Relaxed structures from a DFT study of InMe3 adsorbed on bare In0.5Ga0.5As(110)

They can include metastable forms and reference structures, such as a clean host or a free molecule. Learned potentials proposed many of the starting structures, and made any amorphous part.

A slab (As30C3Ga15H9In16), relaxed in r2SCAN+rVV10 with the first 24 atoms held:
73
Lattice="10.1604 0 0 -0.0606 14.3474 0 0 0 30" pbc="T T F"
As 9.29 2.441 5
As 2.495 7.223 5.001
As 5.863 12.005 5.002
As 2.868 0.101 5.187
As 6.235 4.884 5.186
As 9.6 9.665 5.185
In 0.324 0.246 5.726
In 3.692 5.027 5.726
In 7.057 9.808 5.729
Ga 7.025 2.679 5.833
Ga 0.23 7.46 5.834
Ga 3.598 12.243 5.835
As 5.894 1.146 7.337
In 0.028 3.471 7.277
As 9.26 5.927 7.338
In 3.393 8.253 7.279
As 2.467 10.711 7.339
In 6.761 13.036 7.279
Ga 3.418 1.101 7.382
Ga 6.785 5.884 7.382
Ga -0.008 10.668 7.379
As 2.648 3.445 7.492
As 6.013 8.226 7.495
As 9.381 13.01 7.493
As 5.924 4.778 9.446
As 9.299 9.532 9.419
As 2.488 14.328 9.434
In 6.845 2.33 9.472
As 9.471 2.283 9.545
Ga 3.438 4.698 9.493
In 0.061 7.078 9.492
As 2.686 7.06 9.538
Ga 6.82 9.454 9.495
As 6.037 11.822 9.527
In 3.411 11.865 9.492
Ga 0.008 14.264 9.475
As 9.251 13.016 11.408
Ga 0.095 3.574 11.527
As 2.559 3.557 11.528
As 5.921 8.304 11.491
As 6.027 0.988 11.582
Ga 3.451 8.227 11.608
As 2.629 10.568 11.628
Ga 6.788 12.993 11.586
In 3.404 1.076 11.682
In 6.88 5.854 11.678
As 9.492 5.894 11.675
In -0.005 10.544 11.707
Ga 6.961 2.577 13.117
Ga 3.706 12.129 13.127
In 0.347 0.055 13.192
In 3.671 5.119 13.309
In 7.058 9.807 13.282
As 9.357 2.381 13.557
Ga 0.241 7.234 13.614
As 2.719 7.462 13.797
As 6.039 12.162 13.782
As 6.156 4.657 13.97
As 9.512 9.5 14.018
As 2.73 14.195 13.977
H 0.465 5.132 14.675
H 2.482 3.004 14.982
H 8.922 5.66 15.08
C 9.983 5.916 15.093
In 10.124 3.349 15.943
C 2.128 3.272 15.98
H 0.171 6.255 16.068
H 2.507 4.256 16.265
H 2.512 2.531 16.681
H 7.595 3.669 16.831
C 8.5 3.351 17.347
H 8.353 2.35 17.751
H 8.71 4.039 18.166

A slab (As30C3Ga15H9In16), relaxed in r2SCAN+rVV10 with the first 24 atoms held:
73
Lattice="10.1604 0 0 -0.0606 14.3474 0 0 0 30" pbc="T T F"
As 9.29 2.441 5
As 2.495 7.223 5.001
As 5.863 12.005 5.002
As 2.868 0.101 5.187
As 6.235 4.884 5.186
As 9.6 9.665 5.185
In 0.324 0.246 5.726
In 3.692 5.027 5.726
In 7.057 9.808 5.729
Ga 7.025 2.679 5.833
Ga 0.23 7.46 5.834
Ga 3.598 12.243 5.835
As 5.894 1.146 7.337
In 0.028 3.471 7.277
As 9.26 5.927 7.338
In 3.393 8.253 7.279
As 2.467 10.711 7.339
In 6.761 13.036 7.279
Ga 3.418 1.101 7.382
Ga 6.785 5.884 7.382
Ga -0.008 10.668 7.379
As 2.648 3.445 7.492
As 6.013 8.226 7.495
As 9.381 13.01 7.493
As 5.925 4.778 9.446
As 9.299 9.532 9.419
As 2.489 14.327 9.434
In 6.846 2.33 9.472
As 9.472 2.283 9.544
Ga 3.439 4.698 9.492
In 0.063 7.078 9.491
As 2.687 7.059 9.537
Ga 6.821 9.453 9.495
As 6.037 11.822 9.527
In 3.411 11.865 9.492
Ga 0.009 14.263 9.474
As 9.251 13.013 11.405
Ga 0.097 3.574 11.525
As 2.562 3.558 11.526
As 5.923 8.303 11.492
As 6.03 0.989 11.584
Ga 3.453 8.225 11.609
As 2.631 10.567 11.627
Ga 6.789 12.993 11.586
In 3.407 1.076 11.681
In 6.881 5.853 11.678
As 9.494 5.894 11.674
In -0.003 10.543 11.706
Ga 6.963 2.577 13.121
Ga 3.708 12.127 13.126
In 0.35 0.05 13.189
In 3.674 5.114 13.312
In 7.059 9.806 13.282
As 9.361 2.376 13.554
Ga 0.242 7.236 13.612
As 2.72 7.459 13.796
As 6.04 12.161 13.782
As 6.16 4.658 13.973
As 9.514 9.501 14.018
As 2.732 14.193 13.976
H 0.429 5.121 14.631
H 2.51 3.002 14.884
H 8.919 5.68 15.108
C 9.985 5.913 15.087
In 0.022 3.344 15.919
C 2.19 3.316 15.881
H 2.548 4.326 16.096
H 0.217 6.23 16.052
H 2.626 2.627 16.604
H 7.695 3.679 16.912
C 8.609 3.312 17.378
H 8.449 2.293 17.73
H 8.866 3.947 18.225

A slab (As30C3Ga15H9In16), relaxed in r2SCAN+rVV10 with the first 24 atoms held:
73
Lattice="10.1604 0 0 -0.0606 14.3474 0 0 0 30" pbc="T T F"
As 9.29 2.441 5
As 2.495 7.223 5.001
As 5.863 12.005 5.002
As 2.868 0.101 5.187
As 6.235 4.884 5.186
As 9.6 9.665 5.185
In 0.324 0.246 5.726
In 3.692 5.027 5.726
In 7.057 9.808 5.729
Ga 7.025 2.679 5.833
Ga 0.23 7.46 5.834
Ga 3.598 12.243 5.835
As 5.894 1.146 7.337
In 0.028 3.471 7.277
As 9.26 5.927 7.338
In 3.393 8.253 7.279
As 2.467 10.711 7.339
In 6.761 13.036 7.279
Ga 3.418 1.101 7.382
Ga 6.785 5.884 7.382
Ga -0.008 10.668 7.379
As 2.648 3.445 7.492
As 6.013 8.226 7.495
As 9.381 13.01 7.493
As 5.929 4.776 9.444
As 9.298 9.531 9.426
As 2.489 14.33 9.429
In 6.843 2.323 9.478
As 9.47 2.282 9.542
Ga 3.443 4.69 9.496
In 0.059 7.071 9.5
As 2.682 7.055 9.532
Ga 6.816 9.452 9.493
As 6.044 11.821 9.529
In 3.418 11.877 9.484
Ga 0.015 14.266 9.471
As 9.255 13.051 11.432
Ga 0.157 3.535 11.523
As 2.604 3.607 11.53
As 5.91 8.284 11.483
As 6.011 0.986 11.583
Ga 3.445 8.215 11.6
As 2.656 10.579 11.619
Ga 6.787 13.001 11.586
In 3.385 1.115 11.665
In 6.794 5.816 11.729
As 9.44 5.832 11.683
In 0.028 10.602 11.676
Ga 6.947 2.585 13.11
Ga 3.71 12.149 13.128
In 0.346 0.095 13.232
Ga 0.408 7.412 13.179
In 7.047 9.807 13.24
As 9.344 2.413 13.55
In 3.534 4.881 13.665
As 2.743 7.413 13.78
As 6.05 12.157 13.785
As 6.143 4.638 14.001
As 9.518 9.458 13.972
As 2.743 14.22 13.972
H 1.319 4.38 14.706
H 8.953 5.888 15.122
H 2.26 2.87 15.152
C 2.198 3.956 15.201
In 9.848 3.478 15.983
C 9.262 5.55 16.112
H 2.381 4.372 16.19
H 10.112 6.141 16.459
H 0.743 1.143 16.85
H 8.424 5.689 16.793
C 10.14 1.789 17.285
H 9.21 1.228 17.375
H 0.301 2.105 18.277

A slab (As30C3Ga15H9In16), relaxed in r2SCAN+rVV10 with the first 24 atoms held:
73
Lattice="10.1604 0 0 -0.0606 14.3474 0 0 0 30" pbc="T T F"
As 9.29 2.441 5
As 2.495 7.223 5.001
As 5.863 12.005 5.002
As 2.868 0.101 5.187
As 6.235 4.884 5.186
As 9.6 9.665 5.185
In 0.324 0.246 5.726
In 3.692 5.027 5.726
In 7.057 9.808 5.729
Ga 7.025 2.679 5.833
Ga 0.23 7.46 5.834
Ga 3.598 12.243 5.835
As 5.894 1.146 7.337
In 0.028 3.471 7.277
As 9.26 5.927 7.338
In 3.393 8.253 7.279
As 2.467 10.711 7.339
In 6.761 13.036 7.279
Ga 3.418 1.101 7.382
Ga 6.785 5.884 7.382
Ga -0.008 10.668 7.379
As 2.648 3.445 7.492
As 6.013 8.226 7.495
As 9.381 13.01 7.493
As 5.93 4.749 9.428
As 9.283 9.549 9.426
As 2.501 14.342 9.445
In 6.852 2.289 9.499
As 9.476 2.273 9.53
Ga 3.448 4.67 9.492
As 2.676 7.039 9.529
In 0.05 7.094 9.482
Ga 6.808 9.484 9.472
As 6.042 11.848 9.544
In 3.415 11.889 9.48
Ga 0.015 14.256 9.497
As 5.887 8.272 11.435
As 2.541 3.503 11.483
Ga 6.888 13.101 11.525
As 9.335 13.173 11.531
Ga 0.076 3.434 11.6
As 9.448 5.798 11.618
Ga 3.42 8.22 11.586
As 2.582 10.551 11.584
In 3.426 1.036 11.73
As 6.072 1.051 11.682
In 6.82 5.823 11.677
In -0.044 10.68 11.663
Ga 0.341 7.368 13.127
Ga 3.518 12.151 13.11
Ga 7.198 2.631 13.179
In 3.678 5.026 13.239
In 7.078 9.664 13.236
As 5.914 11.982 13.555
In 0.164 0.099 13.667
As 9.534 2.632 13.78
As 2.681 7.376 13.785
As 6.149 4.678 13.972
As 9.536 9.44 13.971
As 2.713 14.204 14.002
H 8.046 13.942 14.7
H 5.577 1.13 15.085
H 8.988 12.44 15.166
C 8.924 13.526 15.203
In 6.401 13.076 15.98
C 5.9 0.81 16.077
H 9.101 13.952 16.189
H 6.761 1.398 16.399
H 5.074 0.973 16.768
H 7.44 10.76 16.911
C 6.664 11.41 17.316
H 5.733 10.848 17.389
H 6.958 11.743 18.311

The free adsorbate (C3H9In), relaxed in r2SCAN+rVV10:
13
C3H9In
In 0.009 -0.015 0.008
C 1.939 -0.986 -0.181
H 2.097 -1.728 0.601
H 2.745 -0.252 -0.146
H 1.995 -1.49 -1.148
C -1.562 -0.873 1.233
H -1.946 -0.127 1.93
H -1.213 -1.737 1.797
H -2.394 -1.184 0.598
C -0.369 1.845 -1.045
H -1.404 1.904 -1.379
H -0.191 2.683 -0.367
H 0.292 1.961 -1.903
